Relaxed surfaces of Fe8Co3 (C2/m)

Miller indices refer to the conventional cell with roughly a = 11.8 Å, b = 4.0 Å, c = 6.2 Å, beta = 120.0°. A slab's termination, or an adsorbate's site, needn't be the most stable one. Unless it was free, the lattice is the bulk crystal's, which may come from another functional.

A (010) slab (18 Co and 48 Fe atoms, net moment 165.6 μB), relaxed in r2SCAN:
66
Lattice="6.2175 0 0 -0.2623 10.1445 0 0 0 24.1614" pbc="T T F"
Fe 1.602 1.827 7.05
Fe 0.991 4.546 7.026
Fe 4.964 5.599 7.026
Fe 4.354 8.317 7.05
Fe 3.966 0.935 7.075
Fe 3.32 3.681 7.105
Fe 2.635 6.464 7.105
Fe 1.989 9.21 7.075
Co 0 0 7.165
Co 5.578 2.768 7.156
Co 0.378 7.376 7.156
Fe 1.992 0.488 9.062
Fe 5.893 1.383 9.078
Co 3.614 2.3 9.074
Fe 1.366 3.238 9.059
Fe 5.246 4.146 9.058
Co 2.978 5.072 9.069
Fe 0.709 5.999 9.058
Fe 4.59 6.907 9.059
Co 2.341 7.844 9.074
Fe 0.062 8.762 9.078
Fe 3.963 9.657 9.062
Co 0 0 11.087
Fe 3.949 0.933 11.085
Fe 1.615 1.836 11.08
Co 5.578 2.772 11.081
Fe 3.305 3.686 11.082
Fe 0.992 4.585 11.075
Fe 4.963 5.559 11.075
Fe 2.65 6.458 11.082
Co 0.377 7.373 11.081
Fe 4.34 8.309 11.08
Fe 2.006 9.211 11.085
Fe 1.986 0.487 13.086
Fe 5.89 1.386 13.079
Co 3.617 2.301 13.08
Fe 1.363 3.237 13.082
Fe 5.246 4.139 13.076
Co 2.978 5.072 13.075
Fe 0.709 6.005 13.076
Fe 4.592 6.908 13.082
Co 2.338 7.844 13.08
Fe 0.065 8.759 13.079
Fe 3.97 9.657 13.086
Co 0 0 15.093
Fe 3.949 0.926 15.104
Fe 1.612 1.834 15.102
Co 5.581 2.772 15.087
Fe 3.302 3.689 15.083
Fe 0.986 4.584 15.099
Fe 4.97 5.56 15.099
Fe 2.653 6.455 15.083
Co 0.374 7.372 15.087
Fe 4.343 8.31 15.102
Fe 2.006 9.218 15.104
Co 3.618 2.304 17.005
Co 2.978 5.072 16.997
Co 2.338 7.84 17.005
Fe 1.987 0.527 17.135
Fe 5.875 1.392 17.056
Fe 1.376 3.245 17.112
Fe 5.229 4.138 17.087
Fe 0.726 6.007 17.087
Fe 4.579 6.9 17.112
Fe 0.08 8.753 17.056
Fe 3.969 9.618 17.135

A (112) slab (18 Co and 48 Fe atoms, net moment 165.6 μB), relaxed in r2SCAN:
66
Lattice="6.2138 0 0 -0.3935 10.1379 0 0 0 24.2067" pbc="T T F"
Fe 3.3 3.629 7.047
Fe 3.977 0.904 7.102
Fe 1.593 1.835 7.103
Fe 0.973 4.589 7.104
Fe 4.843 5.571 7.095
Fe 0.333 7.327 7.062
Fe 4.206 8.286 7.11
Fe 1.872 9.258 7.052
Co 5.555 2.758 7.16
Co 2.583 6.438 7.172
Co -0.385 10.119 7.169
Fe 1.998 0.443 9.083
Fe 5.888 1.375 9.09
Fe 3.561 2.32 9.096
Co 1.299 3.222 9.093
Fe 5.23 4.128 9.063
Fe 2.916 5.059 9.086
Fe 0.587 6.001 9.084
Co 4.542 6.909 9.094
Fe 2.26 7.829 9.077
Fe -0.068 8.755 9.082
Co 3.862 9.67 9.09
Co 6.213 -0.001 11.102
Fe 3.942 0.905 11.087
Fe 1.622 1.846 11.111
Fe 5.512 2.781 11.101
Co 3.246 3.688 11.104
Fe 0.969 4.6 11.099
Fe 4.85 5.539 11.107
Co 2.574 6.451 11.094
Fe 0.309 7.361 11.103
Fe 4.2 8.291 11.098
Fe 1.877 9.236 11.12
Co 1.954 0.467 13.113
Fe 5.891 1.379 13.099
Fe 3.558 2.318 13.108
Co 1.281 3.23 13.103
Fe 5.229 4.137 13.106
Fe 2.906 5.072 13.096
Fe 0.585 6.013 13.12
Co 4.528 6.919 13.105
Fe 2.257 7.819 13.087
Fe -0.066 8.765 13.109
Fe 3.825 9.695 13.103
Co 6.199 0.009 15.113
Fe 3.94 0.917 15.123
Fe 1.611 1.859 15.12
Fe 5.511 2.79 15.144
Co 3.228 3.695 15.114
Fe 0.966 4.598 15.11
Fe 4.853 5.543 15.116
Fe 2.53 6.475 15.123
Co 0.272 7.386 15.117
Fe 4.202 8.301 15.124
Fe 1.874 9.227 15.13
Co 1.944 0.48 17.034
Co 5.186 4.16 17.047
Co 4.519 6.937 17.038
Fe 5.899 1.347 17.112
Fe 3.555 2.329 17.103
Fe 2.934 5.082 17.104
Fe 0.55 6.014 17.104
Fe -0.072 8.77 17.097
Fe 3.8 9.728 17.145
Fe 1.227 3.289 17.16
Fe 2.262 7.798 17.155

A (51-1) slab (18 Co and 48 Fe atoms, net moment 165.9 μB), relaxed in r2SCAN:
66
Lattice="7.3977 0 0 0.5351 8.4908 0 0 0 24.2572" pbc="T T F"
Fe 6.326 3.862 7.037
Fe 2.802 0.764 7.108
Fe 5.468 1.521 7.133
Fe 0.81 2.312 7.126
Fe 1.716 4.65 7.101
Fe 4.383 5.42 7.118
Fe 7.088 6.169 7.115
Fe 0.62 8.48 7.055
Co 3.595 3.091 7.186
Co 2.49 6.959 7.186
Co 5.233 7.718 7.176
Fe 1.351 0.397 9.121
Co 4.125 1.156 9.119
Co 6.86 1.932 9.099
Fe 2.226 2.691 9.088
Fe 4.958 3.472 9.096
Fe 0.267 4.241 9.107
Fe 3.002 5.013 9.14
Co 5.764 5.783 9.108
Fe 1.111 6.567 9.079
Fe 3.86 7.335 9.103
Fe 6.579 8.107 9.095
Co 0 0.002 11.124
Fe 2.755 0.775 11.1
Fe 5.493 1.546 11.109
Fe 0.815 2.32 11.129
Fe 3.528 3.095 11.142
Co 6.3 3.858 11.122
Co 1.634 4.633 11.12
Fe 4.406 5.393 11.11
Fe 7.124 6.173 11.125
Fe 2.44 6.944 11.146
Fe 5.179 7.714 11.154
Fe 1.357 0.382 13.128
Fe 4.077 1.156 13.148
Co 2.172 2.7 13.133
Fe 4.926 3.479 13.103
Fe 7.665 4.248 13.111
Fe 2.981 5.019 13.132
Fe 5.699 5.8 13.147
Co 1.074 6.56 13.137
Co 3.805 7.335 13.135
Fe 6.577 8.098 13.115
Fe 6.815 1.927 13.157
Co 5.445 1.546 15.139
Fe 0.821 2.305 15.136
Co 4.341 5.41 15.149
Fe 7.103 6.179 15.117
Fe 7.343 0.011 15.169
Co 2.71 0.77 15.158
Fe 3.526 3.085 15.162
Fe 6.245 3.858 15.154
Fe 1.596 4.626 15.178
Fe 2.44 6.951 15.15
Fe 5.147 7.721 15.161
Fe 1.362 0.39 17.131
Fe 4.102 1.181 17.124
Fe 6.768 1.937 17.149
Co 4.872 3.475 17.081
Co 7.615 4.234 17.071
Fe 3.017 5.024 17.143
Fe 5.722 5.773 17.139
Co 6.51 8.102 17.071
Fe 2.088 2.713 17.202
Fe 0.991 6.543 17.156
Fe 3.779 7.331 17.22

A (40-3) slab (18 Co and 48 Fe atoms, net moment 165.3 μB), relaxed in r2SCAN:
66
Lattice="4.0086 0 0 2.0043 15.6146 0 0 0 24.3109" pbc="T T F"
Fe 4.009 4.278 7.039
Fe 2.004 0.022 7.118
Fe 2.004 2.803 7.143
Fe 4.009 7.122 7.069
Fe 2.004 8.52 7.128
Fe 4.009 10.026 7.101
Fe 4.009 12.826 7.102
Co 4.009 1.437 7.19
Fe 2.004 5.676 7.16
Co 2.004 11.402 7.186
Co 2.004 14.235 7.191
Fe 4.009 0.028 9.114
Co 2.004 1.429 9.135
Fe 4.009 2.859 9.099
Co 2.004 4.27 9.117
Fe 4.009 5.699 9.111
Co 2.004 7.119 9.117
Fe 4.009 8.528 9.119
Fe 2.004 9.977 9.093
Fe 2.004 12.806 9.099
Fe 4.009 11.381 9.161
Fe 4.009 14.197 9.156
Fe 2.004 0.031 11.134
Fe 2.004 2.852 11.114
Fe 2.004 5.698 11.127
Co 4.009 7.102 11.133
Fe 2.004 8.523 11.133
Co 4.009 9.943 11.138
Fe 4.009 1.43 11.193
Fe 4.009 4.248 11.17
Fe 2.004 11.367 11.155
Co 4.009 12.789 11.152
Fe 2.004 14.197 11.179
Fe 4.009 5.697 13.14
Fe 4.009 8.515 13.118
Fe 4.009 11.363 13.132
Co 0 0.002 13.172
Fe 2.004 1.422 13.178
Co 4.009 2.843 13.177
Fe 2.004 4.247 13.184
Fe 2.004 7.093 13.197
Fe 2.004 9.914 13.177
Co 2.004 12.77 13.158
Fe 4.009 14.192 13.156
Fe 4.009 1.416 15.192
Co 2.004 2.826 15.193
Fe 4.009 4.246 15.2
Co 2.004 5.675 15.194
Fe 4.009 7.086 15.211
Co 2.004 8.516 15.176
Fe 4.009 9.917 15.197
Fe 2.004 11.363 15.155
Fe 4.009 12.754 15.211
Fe 2.004 14.178 15.15
Fe 4.009 15.583 15.218
Co 4.009 8.508 17.12
Co 4.009 11.324 17.12
Co 4.009 14.158 17.125
Fe 2.004 1.425 17.182
Fe 4.009 2.823 17.242
Fe 2.004 4.269 17.151
Fe 2.004 7.142 17.168
Fe 2.004 9.923 17.192
Fe 2.004 12.733 17.209
Fe 2.004 15.533 17.21
Fe 4.009 5.667 17.272

A (10-1) slab (12 Co and 32 Fe atoms, net moment 111.1 μB), relaxed in r2SCAN with the first 16 atoms held:
44
Lattice="4.0086 0 0 0 10.1479 0 0 0 26.2315" pbc="T T F"
Fe 0 1.155 10.973
Co 2.004 2.53 11.271
Fe 0 3.923 11.548
Co 2.004 5.315 11.838
Fe 0 6.707 12.128
Co 2.004 8.1 12.405
Fe 0 9.475 12.703
Fe 2.004 0.756 12.946
Fe 0 2.113 13.285
Fe 2.004 3.523 13.498
Fe 0 4.88 13.838
Fe 2.004 6.31 14.081
Co 0 7.685 14.379
Fe 2.004 9.077 14.655
Co 0 0.321 14.946
Fe 2.004 1.713 15.236
Fe 0 1.905 7.205
Fe 2.004 3.411 7.299
Fe 0 4.726 7.647
Fe 2.004 6.217 7.914
Co 0 7.54 8.242
Fe 2.004 8.964 8.409
Co 0 0.147 8.789
Fe 2.004 1.524 8.921
Co 0 2.938 9.295
Fe 2.004 4.326 9.596
Fe 0 5.748 9.839
Fe 2.004 7.122 10.173
Fe 0 8.512 10.396
Fe 2.004 9.876 10.715
Co 0 3.103 15.526
Fe 2.004 4.486 15.809
Fe 0 5.895 16.06
Fe 2.004 7.256 16.38
Fe 0 8.665 16.601
Fe 2.004 10.043 16.96
Fe 0 1.345 17.312
Co 2.004 2.715 17.425
Fe 0 4.052 17.799
Co 2.004 5.457 17.967
Fe 0 6.795 18.327
Co 2.004 8.224 18.525
Fe 0 9.484 18.885
Fe 2.004 0.977 19.011

A (310) slab (12 Co and 32 Fe atoms, net moment 112.4 μB), relaxed in r2SCAN with the first 18 atoms held:
44
Lattice="6.2175 0 0 2.9776 7.8665 0 0 0 24.2167" pbc="T T F"
Fe 4.23 1.219 10.136
Fe 3.95 3.668 10.341
Co 3.616 6.081 10.588
Fe 0.326 0.64 10.822
Co 6.218 3.064 11.057
Fe 5.891 5.488 11.291
Co 2.601 0.047 11.525
Fe 2.268 2.46 11.772
Fe 1.988 4.909 11.977
Fe 7.831 7.311 12.239
Fe 4.604 1.881 12.458
Fe 4.23 4.283 12.721
Fe 3.95 6.732 12.926
Co 0.638 1.279 13.173
Fe 6.544 3.704 13.407
Co 6.218 6.128 13.641
Fe 2.914 0.686 13.876
Co 2.601 3.111 14.109
Fe 1.545 1.121 7.228
Fe 1.396 3.674 7.354
Fe 7.147 6.092 7.614
Fe 4.038 0.724 7.789
Co 3.586 3.052 8.094
Fe 3.312 5.481 8.232
Co 9.159 7.864 8.546
Fe 5.884 2.429 8.664
Co 5.568 4.827 8.929
Fe 5.244 7.239 9.061
Fe 1.975 1.834 9.39
Fe 1.61 4.255 9.648
Fe 7.555 6.676 9.872
Fe 2.293 5.528 14.332
Fe 5.246 0.097 14.569
Fe 4.866 2.518 14.834
Fe 4.609 4.985 15.172
Fe 4.238 7.403 15.375
Fe 0.979 1.961 15.576
Co 6.898 4.355 15.683
Fe 6.537 6.731 15.999
Co 3.276 1.283 16.14
Fe 2.849 3.658 16.433
Co 2.579 6.117 16.52
Fe 5.491 0.641 16.884
Fe 5.336 3.202 17

A (110) slab (9 Co and 24 Fe atoms, net moment 84.1 μB), relaxed in r2SCAN:
33
Lattice="6.2138 0 0 -2.9794 5.4572 0 0 0 24.9669" pbc="T T F"
Fe -0.873 4.254 7.185
Fe 1.591 1.334 7.487
Co 1.309 3.702 7.88
Fe 3.974 0.629 8.027
Fe 3.53 3.052 8.457
Co -2.962 5.435 8.751
Fe -0.346 2.382 8.994
Fe -0.691 4.862 9.418
Co 1.948 1.795 9.782
Fe 1.618 4.207 10.131
Fe 4.22 1.172 10.418
Fe 3.944 3.572 10.8
Fe 0.326 0.553 11.13
Co -0.01 2.954 11.46
Fe -0.328 5.351 11.809
Fe 2.265 2.344 12.156
Co 1.941 4.751 12.483
Fe 4.598 1.701 12.811
Fe -2.003 4.151 13.158
Co 0.659 1.091 13.507
Fe 0.322 3.492 13.837
Fe 2.918 0.473 14.167
Fe 2.642 2.873 14.549
Fe 2.265 5.296 14.836
Co 4.914 2.25 15.185
Fe -1.641 4.64 15.549
Fe 0.995 1.664 15.972
Co 0.631 4.067 16.216
Fe 3.332 0.993 16.51
Fe 2.888 3.417 16.94
Co 5.554 0.343 17.087
Fe -0.943 2.712 17.48
Fe -1.458 5.248 17.782
